Relaxed crystal structures

Ti4Re2O (Fd-3m), relaxed in r2SCAN:
{"group": "Fd-3m", "origin": 2, "cell": {"a": 11.653}, "sites": [["Ti", "48f", 0.313, 0.125, 0.125], ["Ti", "16d", 0.5, 0.5, 0.5], ["Re", "32e", 0.2892, 0.2892, 0.2892], ["O", "16c", 0, 0, 0]]}

Ti4Ir2O (Fd-3m), relaxed in r2SCAN:
{"group": "Fd-3m", "origin": 2, "cell": {"a": 11.614}, "sites": [["Ti", "48f", 0.308, 0.125, 0.125], ["Ti", "16d", 0.5, 0.5, 0.5], ["Ir", "32e", 0.2839, 0.2839, 0.2839], ["O", "16c", 0, 0, 0]]}

Ti3W2Si3O (P63/mcm), relaxed in r2SCAN:
{"group": "P6_3/mcm", "cell": {"a": 7.357, "c": 5.144}, "sites": [["Ti", "6g", 0.2341, 0, 0.25], ["W", "4d", "1/3", "2/3", 0], ["Si", "6g", 0.5941, 0, 0.25], ["O", "2b", 0, 0, 0]]}

Ti3Cr3O (Fd-3m), relaxed in r2SCAN:
{"group": "Fd-3m", "origin": 2, "cell": {"a": 11.164}, "sites": [["Ti", "48f", 0.3141, 0.125, 0.125], ["Cr", "16d", 0.5, 0.5, 0.5], ["Cr", "32e", 0.2946, 0.2946, 0.2946], ["O", "16c", 0, 0, 0]]}

Ti3Cr3O (Fd-3m), relaxed in PBEsol:
{"group": "Fd-3m", "origin": 2, "cell": {"a": 11.087}, "sites": [["Ti", "48f", 0.3144, 0.125, 0.125], ["Cr", "16d", 0.5, 0.5, 0.5], ["Cr", "32e", 0.2944, 0.2944, 0.2944], ["O", "16c", 0, 0, 0]]}

Ti4Os2O (Fd-3m), relaxed in r2SCAN:
{"group": "Fd-3m", "origin": 2, "cell": {"a": 11.602}, "sites": [["Ti", "48f", 0.3118, 0.125, 0.125], ["Ti", "16d", 0.5, 0.5, 0.5], ["Os", "32e", 0.2875, 0.2875, 0.2875], ["O", "16c", 0, 0, 0]]}

Ti3VRe2O (Fd-3m), relaxed in r2SCAN:
{"group": "Fd-3m", "origin": 2, "cell": {"a": 11.564}, "sites": [["Ti", "48f", 0.3135, 0.125, 0.125], ["V", "16d", 0.5, 0.5, 0.5], ["Re", "32e", 0.2903, 0.2903, 0.2903], ["O", "16c", 0, 0, 0]]}

Ti3Ta2Ir3O (P63/mcm), relaxed in PBEsol:
{"group": "P6_3/mcm", "cell": {"a": 7.67, "c": 5.147}, "sites": [["Ti", "6g", 0.2293, 0, 0.25], ["Ta", "4d", "1/3", "2/3", 0], ["Ir", "6g", 0.5912, 0, 0.25], ["O", "2b", 0, 0, 0]]}

Ti3VIr2O (Fd-3m), relaxed in PBEsol:
{"group": "Fd-3m", "origin": 2, "cell": {"a": 11.423}, "sites": [["Ti", "48f", 0.3112, 0.125, 0.125], ["V", "16d", 0.5, 0.5, 0.5], ["Ir", "32e", 0.2862, 0.2862, 0.2862], ["O", "16c", 0, 0, 0]]}

Ti3VIr2O (Fd-3m), relaxed in r2SCAN:
{"group": "Fd-3m", "origin": 2, "cell": {"a": 11.492}, "sites": [["Ti", "48f", 0.311, 0.125, 0.125], ["V", "16d", 0.5, 0.5, 0.5], ["Ir", "32e", 0.2856, 0.2856, 0.2856], ["O", "16c", 0, 0, 0]]}

Ti3VCo2O (Fd-3m), relaxed in PBEsol:
{"group": "Fd-3m", "origin": 2, "cell": {"a": 11.008}, "sites": [["Ti", "48f", 0.3169, 0.125, 0.125], ["V", "16d", 0.5, 0.5, 0.5], ["Co", "32e", 0.294, 0.294, 0.294], ["O", "16c", 0, 0, 0]]}

Ti3WCo2O (Fd-3m), relaxed in r2SCAN:
{"group": "Fd-3m", "origin": 2, "cell": {"a": 11.267}, "sites": [["Ti", "48f", 0.3119, 0.125, 0.125], ["W", "16d", 0.5, 0.5, 0.5], ["Co", "32e", 0.2931, 0.2931, 0.2931], ["O", "16c", 0, 0, 0]]}

Ti3VReCoO (I41md), relaxed in r2SCAN:
{"group": "I4_1md", "cell": {"a": 8.027, "c": 11.328}, "sites": [["Ti", "4a", 0, 0, 0.31], ["Ti", "4a", 0, 0, 0.6879], ["Ti", "16c", 0.1875, 0.1895, 0.503], ["V", "8b", 0, 0.2615, 0.1189], ["Co", "8b", 0, 0.1624, 0.9167], ["Re", "8b", 0, 0.3326, 0.3324], ["O", "8b", 0, 0.2458, 0.6288]]}

Ti3VReNiO (I41md), relaxed in r2SCAN:
{"group": "I4_1md", "cell": {"a": 8.035, "c": 11.388}, "sites": [["Ti", "4a", 0, 0, 0.31], ["Ti", "4a", 0, 0, 0.6894], ["Ti", "16c", 0.1858, 0.1903, 0.5032], ["V", "8b", 0, 0.2599, 0.1218], ["Ni", "8b", 0, 0.1692, 0.9188], ["Re", "8b", 0, 0.3344, 0.3339], ["O", "8b", 0, 0.2455, 0.6299]]}

Ti3Ir2AlO (Fd-3m), relaxed in PBEsol:
{"group": "Fd-3m", "origin": 2, "cell": {"a": 11.409}, "sites": [["Ti", "48f", 0.314, 0.125, 0.125], ["Al", "16d", 0.5, 0.5, 0.5], ["Ir", "32e", 0.2864, 0.2864, 0.2864], ["O", "16c", 0, 0, 0]]}

Ti3Co2BeO (Fd-3m), relaxed in r2SCAN:
{"group": "Fd-3m", "origin": 2, "cell": {"a": 10.827}, "sites": [["Ti", "48f", 0.3215, 0.125, 0.125], ["Be", "16d", 0.5, 0.5, 0.5], ["Co", "32e", 0.2939, 0.2939, 0.2939], ["O", "16c", 0, 0, 0]]}

Ti3TaIr2O (Fd-3m), relaxed in r2SCAN:
{"group": "Fd-3m", "origin": 2, "cell": {"a": 11.749}, "sites": [["Ti", "48f", 0.3066, 0.125, 0.125], ["Ta", "16d", 0.5, 0.5, 0.5], ["Ir", "32e", 0.2807, 0.2807, 0.2807], ["O", "16c", 0, 0, 0]]}
